Crystal record: LaAgAu3 (Imm2)

LaAgAu3 was modelled from LaAu4 (I4/mmm; itself a constructed crystal) by replacing 25% of the Au by Ag in an ordered pattern.

The geometry is from r2SCAN (our DFT code, 500 eV cutoff) under symmetry constraints. Values from PBEsol (our DFT code), the machine-learned potential PET-OMat-S and mBEEF (VASP) follow a separate relaxation.

Computing times, on virtual CPUs of a shared Intel Xeon server
Method | k-points | One run
r2SCAN (our DFT code) | 9×9×9 | 2.9 min on 1 CPU
PBEsol (our DFT code) | 9×9×9 | 77 s on 1 CPU
mBEEF (VASP) | 9×9×9 | not given
HSE06 (our DFT code) | 7×7×7 | 73 s on 6 CPUs
PET-OMat-S | n/a | under 1 s on 1 CPU
One run is the wall time to compute the 5-atom cell from scratch, at fixed geometry with those k-points, plus any analysis of its bands, orbitals and charges, which differs between methods.

A machine-learned potential finds that this structure, once disturbed, distorts and gains at least 13 meV per atom. mBEEF is a meta-GGA that was fitted to molecules, solids and adsorption together. The density of states is a broadened average over interpolated bands, and can be 20% or more from the value at the Fermi level itself.

The crystal is orthorhombic, Imm2 (No. 44), with a = 4.912 Å, b = 6.643 Å, c = 6.667 Å. Its sites are La 2a (0, 0, 0.989); Ag 2b (1/2, 0, 0.302); Au 2b (0, 1/2, 0.201), 4d (0, 0.202, 0.504).

Property | Method and value
Formation energy (eV/atom) | r2SCAN gives −0.551, PBEsol gives −0.477, PET-OMat-S gives −0.527, mBEEF gives −0.599
Volume per atom (Å³) | r2SCAN gives 21.76, PBEsol gives 20.94, PET-OMat-S gives 22.19, mBEEF gives 21.39
Bulk modulus (GPa) | PET-OMat-S gives 86
Density of states within 0.4 eV of E_F (states/eV per atom) | r2SCAN gives 0.37, PBEsol gives 0.40, mBEEF gives 0.39

It has no band gap in r2SCAN. It has none in HSE06 either.

At 0 K, r2SCAN finds no imaginary vibration at the zone centre, though PET-OMat-S finds a vibration that is very soft or unstable.